Relaxed structures from a DFT study of these cases:
- Fe (Im-3m)
- pseudomorphic Fe on Ag(110)

They can include metastable forms and reference structures, such as a clean host or a free molecule. Learned potentials proposed many of the starting structures, and made any amorphous part.

Whole layers (Ag11Fe, net moment 3.4 μB), relaxed in r2SCAN+rVV10 with the first 3 atoms held:
12
Lattice="2.8829 0 0 0 4.077 0 0 0 36.4" pbc="T T F"
Ag 0 0 2
Ag 1.441 2.038 3.441
Ag 0 0 4.883
Ag 1.441 2.038 6.328
Ag 0 0 7.777
Ag 1.441 2.038 9.216
Ag 0 0 10.666
Ag 1.441 2.038 12.101
Ag 0 0 13.562
Ag 1.441 2.038 14.958
Ag 0 0 16.555
Fe 1.441 2.038 17.589

Whole layers (Ag11Fe, net moment 3.2 μB), relaxed in PBEsol with the first 3 atoms held:
12
Lattice="2.8668 0 0 0 4.0542 0 0 0 36.1965" pbc="T T F"
Ag 0 0 1.989
Ag 1.433 2.027 3.422
Ag 0 0 4.856
Ag 1.433 2.027 6.29
Ag 0 0 7.73
Ag 1.433 2.027 9.159
Ag 0 0 10.604
Ag 1.433 2.027 12.028
Ag 0 0 13.483
Ag 1.433 2.027 14.881
Ag 0 0 16.478
Fe 1.433 2.027 17.471

Whole layers (Ag11Fe, net moment 3.2 μB), relaxed in rev-vdW-DF2 with the first 3 atoms held:
12
Lattice="2.9051 0 0 0 4.1085 0 0 0 36.6814" pbc="T T F"
Ag 0 0 2.015
Ag 1.453 2.054 3.468
Ag 0 0 4.921
Ag 1.453 2.054 6.375
Ag 0 0 7.835
Ag 1.453 2.054 9.284
Ag 0 0 10.748
Ag 1.453 2.054 12.193
Ag 0 0 13.666
Ag 1.453 2.054 15.083
Ag 0 0 16.711
Fe 1.453 2.054 17.71

Whole layers (Ag11Fe, net moment 3.3 μB), relaxed in RPBE with the first 3 atoms held:
12
Lattice="2.9775 0 0 0 4.2109 0 0 0 37.5954" pbc="T T F"
Ag 0 0 2.066
Ag 1.489 2.105 3.554
Ag 0 0 5.043
Ag 1.488 2.105 6.535
Ag 2.976 0 8.027
Ag 1.487 2.105 9.516
Ag 2.975 0 11.011
Ag 1.486 2.105 12.497
Ag 2.974 0 14
Ag 1.484 2.105 15.443
Ag 2.966 4.209 17.119
Fe 1.474 2.104 18.112

Whole layers (Ag11Fe2, net moment 5.7 μB), relaxed in PBEsol with the first 3 atoms held:
13
Lattice="2.8668 0 0 0 4.0542 0 0 0 36.1965" pbc="T T F"
Ag 0 0 1.989
Ag 1.433 2.027 3.422
Ag 0 0 4.856
Ag 1.433 2.027 6.287
Ag 0 0 7.723
Ag 1.433 2.027 9.153
Ag 2.866 0 10.588
Ag 1.433 2.027 12.022
Ag 0 0 13.442
Ag 1.434 2.027 14.917
Ag 0.001 0 16.246
Fe 0.002 2.027 18.001
Fe 1.435 0 18.479

Whole layers (Ag11Fe2, net moment 5.7 μB), relaxed in rev-vdW-DF2 with the first 3 atoms held:
13
Lattice="2.9051 0 0 0 4.1085 0 0 0 36.6814" pbc="T T F"
Ag 0 0 2.015
Ag 1.453 2.054 3.468
Ag 0 0 4.921
Ag 1.452 2.054 6.373
Ag 2.905 0 7.829
Ag 1.452 2.054 9.279
Ag 2.905 0 10.734
Ag 1.452 2.054 12.188
Ag 2.904 0 13.628
Ag 1.451 2.054 15.123
Ag 2.904 0 16.474
Fe 2.904 2.054 18.267
Fe 1.452 0 18.734

Whole layers (Ag11Fe2, net moment 5.9 μB), relaxed in RPBE with the first 3 atoms held:
13
Lattice="2.9775 0 0 0 4.2109 0 0 0 37.5954" pbc="T T F"
Ag 0 0 2.066
Ag 1.489 2.105 3.554
Ag 0 0 5.043
Ag 1.491 2.106 6.531
Ag 0.004 0 8.023
Ag 1.495 2.106 9.508
Ag 0.007 0 11.001
Ag 1.498 2.106 12.489
Ag 0.01 0 13.967
Ag 1.501 2.106 15.497
Ag 0.014 0 16.884
Fe 0.018 2.106 18.723
Fe 1.506 0 19.183

Whole layers (Ag11Fe2, net moment 6.2 μB), relaxed in r2SCAN+rVV10 with the first 3 atoms held:
13
Lattice="2.8829 0 0 0 4.077 0 0 0 36.4" pbc="T T F"
Ag 0 0 2
Ag 1.441 2.038 3.441
Ag 0 0 4.883
Ag 1.441 2.038 6.327
Ag 0 0 7.772
Ag 1.441 2.038 9.212
Ag 0 0 10.657
Ag 1.441 2.038 12.101
Ag 2.879 0 13.533
Ag 1.437 2.038 15.007
Ag 2.863 0 16.383
Fe 1.035 2.038 17.942
Fe 2.277 0 18.89

Whole layers (Ag11Fe2, net moment 6.1 μB), relaxed in r2SCAN+rVV10 with the first 3 atoms held:
13
Lattice="2.8829 0 0 0 4.077 0 0 0 36.4" pbc="T T F"
Ag 0 0 2
Ag 1.441 2.038 3.441
Ag 0 0 4.883
Ag 1.441 2.038 6.327
Ag 0 0 7.771
Ag 1.441 2.038 9.21
Ag 0 0 10.657
Ag 1.441 2.038 12.092
Ag 0 0 13.544
Ag 1.441 2.038 14.966
Ag 0 0 16.471
Fe 1.441 2.038 17.662
Fe 1.441 0 18.924

Whole layers (Ag11Fe2, net moment 6 μB), relaxed in r2SCAN+rVV10 with the first 3 atoms held:
13
Lattice="2.8829 0 0 0 4.077 0 0 0 36.4" pbc="T T F"
Ag 0 0 2
Ag 1.441 2.038 3.441
Ag 0 0 4.883
Ag 1.441 2.038 6.326
Ag 0 0 7.773
Ag 1.441 2.038 9.212
Ag 0 0 10.658
Ag 1.441 2.038 12.1
Ag 0 0 13.532
Ag 1.441 2.038 15.012
Ag 0 0 16.365
Fe 0 2.038 18.103
Fe 1.441 0 18.686

Whole layers (Ag11Fe2, net moment 6.3 μB), relaxed in r2SCAN+rVV10 with the first 3 atoms held:
13
Lattice="2.8829 0 0 0 4.077 0 0 0 36.4" pbc="T T F"
Ag 0 0 2
Ag 1.441 2.038 3.441
Ag 0 0 4.883
Ag 1.441 2.038 6.326
Ag 0 0 7.773
Ag 1.441 2.038 9.213
Ag 0 0 10.657
Ag 1.441 2.038 12.106
Ag 0 0 13.527
Ag 1.441 2.038 15.032
Ag 0 0 16.359
Fe 0 2.038 17.915
Fe 0 0 19.185

Whole layers (Ag11Fe3, net moment 8.3 μB), relaxed in PBEsol with the first 3 atoms held:
14
Lattice="2.8668 0 0 0 4.0542 0 0 0 36.1965" pbc="T T F"
Ag 0 0 1.989
Ag 1.433 2.027 3.422
Ag 0 0 4.856
Ag 1.434 2.027 6.287
Ag 0.001 0 7.722
Ag 1.435 2.027 9.153
Ag 0.002 0 10.591
Ag 1.436 2.027 12.019
Ag 0.003 0 13.462
Ag 1.437 2.027 14.872
Ag 0.004 0 16.385
Fe 1.437 2.027 17.544
Fe 1.437 0 18.845
Fe 0.004 2.027 19.392

Whole layers (Ag11Fe3, net moment 8.3 μB), relaxed in rev-vdW-DF2 with the first 3 atoms held:
14
Lattice="2.9051 0 0 0 4.1085 0 0 0 36.6814" pbc="T T F"
Ag 0 0 2.015
Ag 1.453 2.054 3.468
Ag 0 0 4.921
Ag 1.453 2.054 6.375
Ag 0.001 0 7.831
Ag 1.453 2.054 9.284
Ag 0.001 0 10.742
Ag 1.454 2.054 12.192
Ag 0.001 0 13.655
Ag 1.454 2.054 15.087
Ag 0.001 0 16.618
Fe 1.454 2.054 17.797
Fe 1.454 0 19.107
Fe 0.001 2.054 19.652

Whole layers (Ag11Fe3, net moment 8.6 μB), relaxed in RPBE with the first 3 atoms held:
14
Lattice="2.9775 0 0 0 4.2109 0 0 0 37.5954" pbc="T T F"
Ag 0 0 2.066
Ag 1.489 2.105 3.554
Ag 0 0 5.043
Ag 1.489 2.105 6.534
Ag 0.001 0 8.028
Ag 1.491 2.105 9.518
Ag 0.002 0 11.011
Ag 1.492 2.105 12.5
Ag 0.004 0 13.997
Ag 1.493 2.105 15.47
Ag 0.005 0 17.041
Fe 1.495 2.105 18.252
Fe 1.495 0 19.574
Fe 0.006 2.105 20.127

Whole layers (Ag11Fe3, net moment 9.1 μB), relaxed in r2SCAN+rVV10 with the first 3 atoms held:
14
Lattice="2.8829 0 0 0 4.077 0 0 0 36.4" pbc="T T F"
Ag 0 0 2
Ag 1.441 2.038 3.441
Ag 0 0 4.883
Ag 1.441 2.038 6.327
Ag 0 0 7.779
Ag 1.441 2.038 9.217
Ag 0 0 10.67
Ag 1.441 2.038 12.105
Ag 0 0 13.563
Ag 1.441 2.038 14.984
Ag 0 0 16.497
Fe 1.441 2.038 17.698
Fe 1.441 0 18.946
Fe 1.441 2.038 20.16

Whole layers (Ag11Fe3, net moment 9 μB), relaxed in r2SCAN+rVV10 with the first 3 atoms held:
14
Lattice="2.8829 0 0 0 4.077 0 0 0 36.4" pbc="T T F"
Ag 0 0 2
Ag 1.441 2.038 3.441
Ag 0 0 4.883
Ag 1.441 2.038 6.326
Ag 0 0 7.774
Ag 1.441 2.038 9.214
Ag 0 0 10.659
Ag 1.441 2.038 12.104
Ag 0 0 13.531
Ag 1.441 2.038 15.017
Ag 0 0 16.357
Fe 0 2.038 18.154
Fe 1.441 0 18.677
Fe 1.441 2.038 20.014

Whole layers (Ag11Fe3, net moment 8.9 μB), relaxed in r2SCAN+rVV10 with the first 3 atoms held:
14
Lattice="2.8829 0 0 0 4.077 0 0 0 36.4" pbc="T T F"
Ag 0 0 2
Ag 1.441 2.038 3.441
Ag 0 0 4.883
Ag 1.44 2.038 6.327
Ag 2.881 0 7.777
Ag 1.438 2.038 9.217
Ag 2.878 0 10.667
Ag 1.436 2.038 12.106
Ag 2.876 0 13.559
Ag 1.434 2.038 14.984
Ag 2.874 0 16.498
Fe 1.431 2.038 17.704
Fe 1.433 0 19.027
Fe 2.874 2.038 19.615

Whole layers (Ag11Fe3, net moment 9 μB), relaxed in r2SCAN+rVV10 with the first 3 atoms held:
14
Lattice="2.8829 0 0 0 4.077 0 0 0 36.4" pbc="T T F"
Ag 0 0 2
Ag 1.441 2.038 3.441
Ag 0 0 4.883
Ag 1.441 2.038 6.327
Ag 0 0 7.778
Ag 1.441 2.038 9.217
Ag 0 0 10.664
Ag 1.441 2.038 12.113
Ag 0 0 13.536
Ag 1.441 2.038 15.041
Ag 0 0 16.366
Fe 0 2.038 17.922
Fe 0 0 19.238
Fe 1.441 2.038 19.829

Whole layers (Ag11Fe3, net moment 9.1 μB), relaxed in r2SCAN+rVV10 with the first 3 atoms held:
14
Lattice="2.8829 0 0 0 4.077 0 0 0 36.4" pbc="T T F"
Ag 0 0 2
Ag 1.441 2.038 3.441
Ag 0 0 4.883
Ag 1.441 2.038 6.326
Ag 0 0 7.778
Ag 1.441 2.038 9.213
Ag 0 0 10.665
Ag 1.441 2.038 12.107
Ag 0 0 13.539
Ag 1.441 2.038 15.033
Ag 0 0 16.375
Fe 0 2.038 17.927
Fe 0 0 19.166
Fe 0 2.038 20.387

Whole layers (Ag11Fe, net moment 3.2 μB), relaxed in r2SCAN+rVV10 with the first 3 atoms held:
12
Lattice="2.8829 0 0 0 4.077 0 0 0 36.4" pbc="T T F"
Ag 0 0 2
Ag 1.441 2.038 3.441
Ag 0 0 4.883
Ag 1.441 2.038 6.326
Ag 0 0 7.775
Ag 1.441 2.038 9.21
Ag 0 0 10.664
Ag 1.441 2.038 12.089
Ag 0 0 13.564
Ag 1.441 2.038 14.96
Fe 0 0 16.392
Ag 1.441 2.038 17.69

Whole layers (Ag11Fe, net moment 3 μB), relaxed in PBEsol with the first 3 atoms held:
12
Lattice="2.8668 0 0 0 4.0542 0 0 0 36.1965" pbc="T T F"
Ag 0 0 1.989
Ag 1.433 2.027 3.422
Ag 0 0 4.856
Ag 1.433 2.027 6.288
Ag 0 0 7.725
Ag 1.433 2.027 9.155
Ag 0 0 10.595
Ag 1.433 2.027 12.016
Ag 0 0 13.48
Ag 1.433 2.027 14.865
Fe 0 0 16.261
Ag 1.434 2.027 17.545

Whole layers (Ag11Fe, net moment 3 μB), relaxed in rev-vdW-DF2 with the first 3 atoms held:
12
Lattice="2.9051 0 0 0 4.1085 0 0 0 36.6814" pbc="T T F"
Ag 0 0 2.015
Ag 1.453 2.054 3.468
Ag 0 0 4.921
Ag 1.453 2.054 6.373
Ag 0 0 7.831
Ag 1.453 2.054 9.279
Ag 0 0 10.74
Ag 1.453 2.054 12.18
Ag 0 0 13.665
Ag 1.453 2.054 15.07
Fe 0 0 16.482
Ag 1.453 2.054 17.79

Whole layers (Ag11Fe, net moment 3.1 μB), relaxed in RPBE with the first 3 atoms held:
12
Lattice="2.9775 0 0 0 4.2109 0 0 0 37.5954" pbc="T T F"
Ag 0 0 2.066
Ag 1.489 2.105 3.554
Ag 0 0 5.043
Ag 1.489 2.105 6.532
Ag 0.001 0 8.026
Ag 1.49 2.105 9.511
Ag 0.003 0 11.01
Ag 1.49 2.105 12.484
Ag 0 0 14.011
Ag 1.487 2.105 15.448
Fe 2.833 0 16.903
Ag 1.252 2.105 18.231

Whole layers (Ag11Fe, net moment 3.1 μB), relaxed in r2SCAN+rVV10 with the first 3 atoms held:
12
Lattice="2.8829 0 0 0 4.077 0 0 0 36.4" pbc="T T F"
Ag 0 0 2
Ag 1.441 2.038 3.441
Ag 0 0 4.883
Ag 1.441 2.038 6.326
Ag 2.881 0 7.775
Ag 1.439 2.038 9.212
Ag 2.881 0 10.664
Ag 1.437 2.038 12.093
Ag 2.875 0 13.566
Ag 1.43 2.038 14.964
Fe 2.661 0 16.407
Ag 1.097 2.038 17.683
